Relaxed structures from a DFT study of Sb on N's site at the coherent twin boundary on (111) in BN (F-43m)

They can include metastable forms and reference structures, such as a clean host or a free molecule. Learned potentials proposed many of the starting structures, and made any amorphous part.

A guest at one site (B192N191Sb), relaxed in r2SCAN:
384
Lattice="7.6573 -4.4209 0 0 8.8419 0 0 0 33.382" pbc="T T T"
N 6.379 -2.21 1.518
N 0.001 0 1.515
N 2.552 -0.001 1.517
N 5.103 0 1.515
N 7.656 0 1.518
N 1.275 2.21 1.517
N 3.829 2.21 1.517
N 6.382 2.211 1.518
N 2.552 4.419 1.515
N 5.106 4.421 1.518
N 1.276 6.629 1.518
N 3.828 6.629 1.518
B 5.105 -2.948 2.038
B 7.656 -2.947 2.035
B 3.828 -0.739 2.035
B 6.377 -0.735 2.035
B 2.552 1.473 2.036
B 5.106 1.474 2.035
B 1.275 3.684 2.035
B 3.83 3.684 2.035
B 6.384 3.686 2.035
B 0 5.894 2.038
B 2.552 5.89 2.035
B 1.276 8.103 2.035
N 5.105 -2.948 3.601
N 7.654 -2.946 3.593
N 3.828 -0.741 3.593
N 6.374 -0.733 3.593
N 2.552 1.473 3.593
N 5.107 1.475 3.593
N 1.273 3.685 3.593
N 3.831 3.685 3.593
N 6.387 3.688 3.593
N 0 5.894 3.601
N 2.552 5.887 3.593
N 1.276 8.101 3.593
B 6.383 -3.682 4.118
B 5.101 -1.473 4.118
B 7.646 -1.468 4.106
B 1.273 0.735 4.109
B 3.831 0.735 4.109
B 6.378 0.739 4.118
B 2.552 2.95 4.109
B 5.115 2.953 4.106
B 1.275 5.154 4.118
B 3.829 5.154 4.118
B 0.003 7.369 4.118
B 2.552 7.355 4.106
N 6.384 -3.68 5.685
N 5.099 -1.473 5.685
N 7.636 -1.462 5.655
N 1.27 0.733 5.661
N 3.835 0.733 5.661
N 6.378 0.741 5.685
N 2.552 2.954 5.661
N 5.125 2.959 5.655
N 1.274 5.152 5.685
N 3.831 5.152 5.685
N 2.552 7.344 5.655
N 0.005 7.368 5.685
B 6.373 -2.205 6.201
B 0.004 0.002 6.205
B 2.552 -0.037 6.154
B 5.101 0.002 6.205
B 7.648 0.003 6.201
B 1.244 2.229 6.154
B 3.86 2.229 6.154
B 6.388 2.216 6.201
B 2.552 4.416 6.205
B 5.113 4.424 6.201
B 1.277 6.622 6.201
B 3.827 6.622 6.201
N 2.552 -0.054 7.677
N 1.23 2.237 7.677
N 3.874 2.237 7.677
N 6.37 -2.203 7.772
N 0.005 0.003 7.784
N 5.099 0.003 7.784
N 7.645 0.005 7.772
N 6.391 2.218 7.772
N 2.552 4.414 7.784
N 5.116 4.426 7.772
N 1.277 6.618 7.772
N 3.827 6.618 7.772
B 2.552 1.473 7.948
B 5.105 -2.948 8.306
B 7.637 -2.935 8.294
B 3.827 -0.761 8.294
B 6.372 -0.732 8.311
B 5.124 1.486 8.294
B 1.255 3.694 8.294
B 3.85 3.694 8.294
B 6.39 3.689 8.311
B 0 5.894 8.306
B 2.552 5.884 8.311
B 1.277 8.081 8.294
N 5.105 -2.948 9.898
N 7.555 -2.928 9.905
N 3.863 -0.836 9.905
N 6.367 -0.729 9.898
Sb 2.552 1.473 9.887
N 5.207 1.493 9.905
N 6.395 3.692 9.898
N 1.208 3.763 9.905
N 3.897 3.763 9.905
N 0 5.894 9.898
N 2.552 5.878 9.898
N 1.242 8.006 9.905
B 6.329 -2.202 10.428
B 5.113 -0.005 10.433
B 7.624 0.04 10.428
B 6.432 2.219 10.428
B 2.552 4.43 10.433
B 7.649 4.416 10.433
B 5.138 4.461 10.428
B 1.258 6.582 10.428
B 3.846 6.582 10.428
B 2.552 -0.333 10.556
B 0.988 2.377 10.556
B 4.117 2.377 10.556
N 6.364 -2.202 12.013
N 0.003 0.002 12.003
N 5.102 0.001 12.003
N 7.641 0.01 12.013
N 6.398 2.219 12.013
N 2.552 4.417 12.003
N 5.12 4.431 12.013
N 1.275 6.612 12.013
N 3.83 6.612 12.013
N 2.552 -0.072 12.086
N 1.214 2.246 12.086
N 3.89 2.246 12.086
B 6.382 -3.675 12.533
B 5.096 -1.478 12.533
B 6.38 0.746 12.533
B 1.269 5.152 12.533
B 3.836 5.152 12.533
B 0.008 7.364 12.533
B 7.624 -1.455 12.58
B 1.263 0.729 12.55
B 3.842 0.729 12.55
B 2.552 2.962 12.55
B 5.138 2.966 12.58
B 2.552 7.33 12.58
N 6.385 -3.68 14.1
N 5.099 -1.472 14.1
N 7.637 -1.462 14.126
N 1.273 0.735 14.107
N 3.831 0.735 14.107
N 6.377 0.741 14.1
N 2.552 2.951 14.107
N 5.125 2.959 14.126
N 1.274 5.152 14.1
N 3.83 5.152 14.1
N 2.552 7.344 14.126
N 0.006 7.369 14.1
B 5.105 -2.948 14.619
B 7.652 -2.944 14.628
B 3.827 -0.743 14.628
B 6.37 -0.731 14.632
B 2.552 1.473 14.622
B 5.109 1.477 14.628
B 1.27 3.686 14.628
B 3.834 3.686 14.628
B 6.391 3.69 14.632
B 0 5.894 14.619
B 2.552 5.882 14.632
B 1.277 8.099 14.628
N 5.105 -2.948 16.181
N 7.656 -2.947 16.186
N 3.828 -0.738 16.186
N 6.375 -0.734 16.189
N 2.552 1.473 16.182
N 5.105 1.474 16.186
N 1.275 3.684 16.186
N 3.829 3.684 16.186
N 6.387 3.687 16.189
N 0 5.894 16.181
N 2.552 5.887 16.189
N 1.276 8.104 16.186
B 6.379 -2.21 16.703
B 0.001 0.001 16.707
B 2.552 -0.001 16.703
B 5.103 0.001 16.707
B 7.655 0.001 16.703
B 1.276 2.21 16.703
B 3.829 2.21 16.703
B 6.382 2.211 16.703
B 2.552 4.419 16.707
B 5.106 4.422 16.703
B 1.276 6.629 16.703
B 3.828 6.629 16.703
N 6.38 -2.21 18.262
N 0.001 0 18.264
N 2.552 0 18.262
N 5.103 0 18.264
N 7.656 0 18.262
N 1.276 2.21 18.262
N 3.828 2.21 18.262
N 6.381 2.21 18.262
N 2.552 4.419 18.264
N 5.105 4.421 18.262
N 1.276 6.63 18.262
N 3.828 6.63 18.262
B 6.381 -3.684 18.782
B 2.552 -1.474 18.781
B 5.104 -1.474 18.782
B 1.276 0.737 18.782
B 3.828 0.737 18.782
B 6.38 0.737 18.782
B -0.001 2.947 18.781
B 2.552 2.947 18.782
B 5.105 2.947 18.781
B 1.276 5.157 18.782
B 3.828 5.157 18.782
B 0 7.368 18.782
N 6.381 -3.684 20.34
N 2.552 -1.474 20.34
N 5.104 -1.474 20.34
N 1.276 0.737 20.34
N 3.828 0.737 20.34
N 6.381 0.737 20.34
N 0 2.947 20.34
N 2.552 2.947 20.34
N 5.105 2.947 20.34
N 1.276 5.157 20.34
N 3.828 5.157 20.34
N 0 7.368 20.34
B 5.104 -2.948 20.859
B 1.276 -0.737 20.859
B 3.828 -0.737 20.859
B 6.381 -0.737 20.858
B 0 1.473 20.859
B 2.552 1.473 20.859
B 5.104 1.473 20.859
B 1.276 3.684 20.859
B 3.828 3.684 20.859
B 6.381 3.684 20.858
B 0 5.894 20.859
B 2.552 5.894 20.858
N 5.104 -2.948 22.417
N 1.276 -0.737 22.417
N 3.828 -0.737 22.417
N 6.381 -0.737 22.417
N 0 1.473 22.417
N 2.552 1.473 22.418
N 5.104 1.473 22.417
N 1.276 3.684 22.417
N 3.828 3.684 22.417
N 6.381 3.684 22.417
N 0 5.894 22.417
N 2.552 5.894 22.417
B 3.828 -2.211 22.936
B 6.381 -2.211 22.936
B 0 0 22.936
B 2.552 0 22.936
B 5.104 0 22.936
B 1.276 2.21 22.936
B 3.828 2.21 22.936
B 6.381 2.21 22.936
B 0 4.421 22.936
B 2.552 4.421 22.936
B 5.104 4.421 22.936
B 1.276 6.631 22.936
N 3.828 -2.211 24.494
N 6.381 -2.211 24.494
N 0 0 24.494
N 2.552 0 24.494
N 5.104 0 24.494
N 1.276 2.21 24.494
N 3.828 2.21 24.494
N 6.381 2.21 24.494
N 0 4.421 24.494
N 2.552 4.421 24.494
N 5.104 4.421 24.494
N 1.276 6.631 24.494
B 6.381 -3.684 25.017
B 2.552 -1.474 25.017
B 5.104 -1.474 25.017
B 1.276 0.737 25.017
B 3.828 0.737 25.017
B 6.381 0.737 25.017
B 0 2.947 25.017
B 2.552 2.947 25.017
B 5.104 2.947 25.017
B 1.276 5.157 25.017
B 3.828 5.157 25.017
B 0 7.368 25.017
N 6.381 -3.684 26.588
N 2.552 -1.474 26.588
N 5.104 -1.474 26.588
N 1.276 0.736 26.588
N 3.828 0.736 26.588
N 6.381 0.736 26.588
N 0 2.947 26.588
N 2.552 2.947 26.588
N 5.105 2.947 26.588
N 1.276 5.157 26.588
N 3.828 5.157 26.588
N 0 7.368 26.588
B 3.828 -2.211 27.11
B 6.381 -2.211 27.11
B 0 0 27.11
B 2.552 0 27.11
B 5.104 0 27.11
B 1.276 2.21 27.11
B 3.828 2.21 27.11
B 6.381 2.21 27.11
B 0 4.421 27.11
B 2.552 4.421 27.11
B 5.104 4.421 27.11
B 1.276 6.631 27.11
N 3.828 -2.211 28.667
N 6.381 -2.211 28.667
N 0 0 28.667
N 2.552 0 28.667
N 5.104 0 28.667
N 1.276 2.21 28.667
N 3.828 2.21 28.667
N 6.381 2.21 28.667
N 0 4.421 28.667
N 2.552 4.421 28.667
N 5.105 4.421 28.667
N 1.276 6.631 28.667
B 5.104 -2.948 29.186
B 1.276 -0.737 29.186
B 3.828 -0.737 29.186
B 6.381 -0.737 29.186
B 0 1.473 29.186
B 2.552 1.473 29.186
B 5.104 1.473 29.186
B 1.276 3.684 29.186
B 3.828 3.684 29.186
B 6.381 3.684 29.186
B 0 5.894 29.186
B 2.552 5.894 29.186
N 5.105 -2.948 30.745
N 1.276 -0.737 30.745
N 3.828 -0.737 30.745
N 6.381 -0.737 30.745
N 0 1.473 30.745
N 2.552 1.473 30.744
N 5.105 1.473 30.745
N 1.276 3.684 30.745
N 3.828 3.684 30.745
N 6.381 3.684 30.745
N 0 5.894 30.745
N 2.552 5.894 30.745
B 6.381 -3.684 31.263
B 2.552 -1.474 31.263
B 5.104 -1.474 31.263
B 1.276 0.737 31.263
B 3.828 0.737 31.263
B 6.381 0.737 31.263
B -0.001 2.947 31.263
B 2.552 2.947 31.263
B 5.105 2.947 31.263
B 1.276 5.157 31.263
B 3.828 5.157 31.263
B 0 7.368 31.263
N 6.381 -3.684 32.822
N 5.104 -1.474 32.822
N 1.276 0.737 32.821
N 3.828 0.737 32.821
N 6.381 0.737 32.822
N -0.001 2.947 32.822
N 2.552 2.947 32.821
N 5.105 2.947 32.822
N 1.276 5.157 32.822
N 3.829 5.157 32.822
N 0 7.368 32.822
N 2.552 7.367 32.822
B 6.38 -2.211 33.341
B 0 0 33.34
B 2.552 -0.001 33.34
B 5.104 0 33.34
B 7.656 0 33.341
B 1.276 2.21 33.34
B 3.828 2.21 33.34
B 6.381 2.21 33.341
B 2.552 4.42 33.34
B 5.105 4.421 33.341
B 1.276 6.63 33.341
B 3.828 6.63 33.341

A guest at one site (B192N191Sb), relaxed in r2SCAN:
384
Lattice="7.6573 -4.4209 0 0 8.8419 0 0 0 33.382" pbc="T T T"
N 3.823 -2.207 1.508
N 6.378 -2.209 1.509
N 0 0 1.51
N 2.555 0.002 1.509
N 5.105 0 1.516
N 1.279 2.212 1.509
N 3.835 2.214 1.508
N 6.382 2.207 1.509
N 0 4.414 1.508
N 2.553 4.421 1.516
N 5.102 4.423 1.509
N 1.276 6.628 1.509
B 5.095 -2.941 2.021
B 1.28 -0.739 2.026
B 3.827 -0.735 2.033
B 6.38 -0.739 2.033
B 0 1.477 2.026
B 2.563 1.48 2.021
B 5.108 1.474 2.033
B 1.277 3.682 2.033
B 3.831 3.686 2.033
B 6.378 3.682 2.026
B 0 5.882 2.021
B 2.55 5.895 2.033
N 5.085 -2.936 3.57
N 1.283 -0.741 3.579
N 3.827 -0.733 3.6
N 6.379 -0.74 3.6
N 0 1.482 3.579
N 2.573 1.485 3.57
N 5.109 1.473 3.6
N 1.279 3.681 3.6
N 3.831 3.688 3.6
N 6.374 3.68 3.579
N 0 5.871 3.57
N 2.549 5.894 3.6
B 6.348 -3.665 4.072
B 2.552 -1.473 4.119
B 5.099 -1.471 4.117
B 3.835 0.741 4.117
B 6.382 0.73 4.117
B 1.309 0.756 4.072
B 0 2.947 4.119
B 5.106 2.948 4.119
B 2.559 2.95 4.117
B 1.276 5.15 4.117
B 3.823 5.162 4.117
B 0 7.33 4.072
N 6.334 -3.657 5.596
N 1.324 0.764 5.596
N 0 7.313 5.596
N 2.555 -1.475 5.695
N 5.099 -1.469 5.689
N 3.836 0.739 5.689
N 6.38 0.729 5.689
N 5.102 2.946 5.695
N 0 2.95 5.695
N 2.559 2.952 5.689
N 1.278 5.15 5.689
N 3.822 5.16 5.689
B 0 0 5.858
B 3.832 -2.213 6.224
B 6.373 -2.19 6.208
B 2.574 -0.003 6.208
B 5.105 0 6.218
B 1.285 2.231 6.208
B 3.825 2.208 6.224
B 6.368 2.193 6.208
B 0 4.425 6.224
B 2.553 4.421 6.218
B 5.084 4.418 6.208
B 1.29 6.614 6.208
N 3.839 -2.216 7.799
N 6.339 -2.117 7.807
Sb 0 0 7.787
N 2.655 -0.01 7.807
N 5.105 0 7.793
N 6.322 2.127 7.807
N 3.819 2.205 7.799
N 1.319 2.304 7.807
N 0 4.433 7.799
N 2.553 4.421 7.793
N 5.003 4.411 7.807
N 1.336 6.548 7.807
B 5.092 -2.94 8.343
B 3.88 -0.74 8.326
B 6.358 -0.691 8.326
B 5.077 1.431 8.326
B 2.566 1.481 8.343
B 1.3 3.73 8.326
B 3.778 3.681 8.326
B 0 5.879 8.343
B 2.581 5.852 8.326
B 1.566 -0.904 8.456
B 0 1.808 8.456
B 6.091 3.517 8.456
N 5.111 -2.951 9.926
N 3.847 -0.742 9.924
N 6.377 -0.719 9.924
N 2.547 1.47 9.926
N 5.092 1.46 9.924
N 1.281 3.702 9.924
N 3.811 3.679 9.924
N 0 5.902 9.926
N 2.566 5.881 9.924
N 1.339 -0.773 9.998
N 0 1.546 9.998
N 6.319 3.648 9.998
B 3.836 -2.215 10.448
B 3.822 2.206 10.448
B 0 4.429 10.448
B 6.374 -2.186 10.478
B 0 0 10.47
B 2.578 -0.006 10.479
B 5.105 0 10.454
B 1.284 2.235 10.479
B 6.364 2.192 10.479
B 2.553 4.421 10.454
B 5.08 4.415 10.479
B 1.294 6.613 10.479
N 3.828 -2.21 12.016
N 6.371 -2.202 12.031
N 0 0 12.019
N 2.565 0.004 12.031
N 5.105 0 12.021
N 1.287 2.219 12.031
N 3.83 2.211 12.016
N 6.379 2.198 12.031
N 0 4.42 12.016
N 2.553 4.421 12.021
N 5.093 4.425 12.031
N 1.279 6.619 12.031
B 6.375 -3.68 12.541
B 2.556 -1.475 12.542
B 5.1 -1.471 12.544
B 1.283 0.741 12.541
B 3.834 0.739 12.544
B 6.381 0.731 12.544
B 5.102 2.945 12.542
B 0 2.951 12.542
B 2.558 2.95 12.544
B 1.277 5.152 12.544
B 3.824 5.16 12.544
B 0 7.361 12.541
N 6.381 -3.684 14.099
N 2.553 -1.474 14.101
N 5.102 -1.472 14.103
N 1.277 0.737 14.099
N 3.832 0.739 14.103
N 6.382 0.734 14.103
N 0 2.948 14.101
N 2.556 2.949 14.103
N 5.105 2.947 14.101
N 1.276 5.155 14.103
N 3.826 5.16 14.103
N 0 7.367 14.099
B 5.103 -2.946 14.62
B 1.277 -0.737 14.618
B 3.829 -0.736 14.621
B 6.381 -0.737 14.621
B 0 1.474 14.618
B 2.555 1.475 14.62
B 5.106 1.473 14.621
B 1.277 3.684 14.621
B 3.829 3.685 14.621
B 6.381 3.684 14.618
B 0 5.892 14.62
B 2.552 5.894 14.621
N 5.105 -2.947 16.179
N 1.276 -0.737 16.178
N 3.829 -0.736 16.18
N 6.381 -0.737 16.18
N 0 1.474 16.178
N 2.553 1.474 16.179
N 5.106 1.474 16.18
N 1.277 3.684 16.18
N 3.829 3.685 16.18
N 6.382 3.684 16.178
N 0 5.894 16.179
N 2.552 5.895 16.18
B 3.829 -2.21 16.698
B 6.381 -2.211 16.697
B 0 0 16.696
B 2.553 0 16.697
B 5.105 0 16.698
B 1.277 2.21 16.697
B 3.829 2.211 16.698
B 6.382 2.211 16.697
B 0 4.421 16.698
B 2.553 4.421 16.698
B 5.105 4.421 16.697
B 1.276 6.631 16.697
N 3.829 -2.21 18.256
N 6.382 -2.211 18.256
N 0 0 18.256
N 2.553 0 18.256
N 5.105 0 18.256
N 1.276 2.21 18.256
N 3.829 2.21 18.256
N 6.382 2.211 18.256
N 0 4.421 18.256
N 2.553 4.421 18.256
N 5.105 4.421 18.256
N 1.276 6.632 18.256
B 6.382 -3.684 18.775
B 2.553 -1.474 18.775
B 5.105 -1.474 18.775
B 1.276 0.737 18.775
B 3.829 0.737 18.775
B 6.381 0.737 18.775
B 0 2.947 18.775
B 2.553 2.947 18.775
B 5.105 2.947 18.775
B 1.277 5.158 18.775
B 3.829 5.158 18.775
B 0 7.368 18.775
N 6.382 -3.684 20.333
N 2.553 -1.474 20.333
N 5.105 -1.474 20.333
N 1.276 0.737 20.333
N 3.829 0.737 20.333
N 6.381 0.737 20.333
N 0 2.947 20.333
N 2.553 2.947 20.333
N 5.105 2.947 20.333
N 1.277 5.158 20.333
N 3.829 5.158 20.333
N 0 7.368 20.333
B 5.105 -2.947 20.852
B 1.277 -0.737 20.852
B 3.829 -0.737 20.852
B 6.381 -0.737 20.852
B 0 1.474 20.852
B 2.553 1.474 20.852
B 5.105 1.474 20.852
B 1.277 3.684 20.852
B 3.829 3.684 20.852
B 6.381 3.684 20.852
B 0 5.895 20.852
B 2.553 5.895 20.852
N 5.105 -2.947 22.411
N 1.277 -0.737 22.411
N 3.829 -0.737 22.411
N 6.381 -0.737 22.411
N 0 1.474 22.411
N 2.553 1.474 22.411
N 5.105 1.474 22.411
N 1.277 3.684 22.411
N 3.829 3.684 22.411
N 6.381 3.684 22.411
N 0 5.895 22.411
N 2.553 5.895 22.411
B 3.829 -2.211 22.929
B 6.381 -2.211 22.929
B 0 0 22.929
B 2.553 0 22.929
B 5.105 0 22.929
B 1.277 2.21 22.929
B 3.829 2.21 22.929
B 6.381 2.21 22.929
B 0 4.421 22.929
B 2.553 4.421 22.929
B 5.105 4.421 22.929
B 1.277 6.631 22.929
N 3.829 -2.211 24.487
N 6.381 -2.211 24.487
N 0 0 24.487
N 2.553 0 24.487
N 5.105 0 24.487
N 1.277 2.21 24.487
N 3.829 2.21 24.487
N 6.381 2.21 24.487
N 0 4.421 24.487
N 2.553 4.421 24.487
N 5.105 4.421 24.487
N 1.277 6.631 24.487
B 6.381 -3.684 25.01
B 2.553 -1.474 25.01
B 5.105 -1.474 25.01
B 1.277 0.737 25.01
B 3.829 0.737 25.01
B 6.381 0.737 25.01
B 0 2.947 25.01
B 2.553 2.947 25.01
B 5.105 2.947 25.01
B 1.277 5.158 25.01
B 3.829 5.158 25.01
B 0 7.368 25.01
N 6.381 -3.684 26.582
N 2.553 -1.474 26.582
N 5.105 -1.474 26.582
N 1.277 0.737 26.582
N 3.829 0.737 26.582
N 6.381 0.737 26.582
N 0 2.947 26.582
N 2.553 2.947 26.582
N 5.105 2.947 26.582
N 1.277 5.158 26.582
N 3.829 5.158 26.582
N 0 7.368 26.582
B 3.829 -2.211 27.103
B 6.381 -2.211 27.103
B 0 0 27.103
B 2.553 0 27.103
B 5.105 0 27.103
B 1.277 2.21 27.103
B 3.829 2.21 27.103
B 6.381 2.21 27.103
B 0 4.421 27.103
B 2.553 4.421 27.103
B 5.105 4.421 27.103
B 1.277 6.631 27.103
N 3.829 -2.21 28.661
N 6.381 -2.211 28.661
N 0 0 28.66
N 2.553 0 28.661
N 5.105 0 28.66
N 1.277 2.21 28.661
N 3.829 2.21 28.661
N 6.381 2.21 28.661
N 0 4.421 28.661
N 2.553 4.421 28.66
N 5.105 4.421 28.661
N 1.276 6.631 28.661
B 5.105 -2.947 29.179
B 1.276 -0.737 29.179
B 3.829 -0.737 29.179
B 6.381 -0.737 29.179
B 0 1.473 29.179
B 2.553 1.474 29.179
B 5.105 1.474 29.179
B 1.277 3.684 29.179
B 3.829 3.684 29.179
B 6.382 3.684 29.179
B 0 5.894 29.179
B 2.553 5.894 29.179
N 5.105 -2.947 30.738
N 1.276 -0.737 30.738
N 3.829 -0.737 30.738
N 6.381 -0.737 30.738
N 0 1.473 30.738
N 2.553 1.474 30.738
N 5.105 1.474 30.738
N 1.277 3.684 30.738
N 3.829 3.684 30.738
N 6.382 3.684 30.738
N 0 5.894 30.738
N 2.552 5.895 30.738
B 6.381 -3.684 31.256
B 2.552 -1.473 31.256
B 5.105 -1.473 31.257
B 1.277 0.737 31.256
B 3.83 0.737 31.257
B 6.381 0.736 31.257
B 0 2.947 31.256
B 2.553 2.948 31.257
B 5.106 2.948 31.256
B 1.277 5.157 31.257
B 3.828 5.158 31.257
B 0 7.368 31.256
N 6.381 -3.684 32.815
N 2.552 -1.473 32.813
N 5.104 -1.473 32.816
N 1.277 0.737 32.815
N 3.83 0.737 32.816
N 6.381 0.735 32.816
N 0 2.946 32.813
N 2.554 2.948 32.816
N 5.106 2.948 32.813
N 1.277 5.156 32.816
N 3.828 5.158 32.816
N 0 7.368 32.815
B 3.826 -2.209 33.333
B 6.38 -2.21 33.333
B 0 0 33.334
B 2.554 0.001 33.333
B 5.105 0 33.336
B 1.278 2.211 33.333
B 3.832 2.212 33.333
B 6.381 2.209 33.333
B 0 4.417 33.333
B 2.553 4.421 33.336
B 5.104 4.421 33.333
B 1.277 6.63 33.333
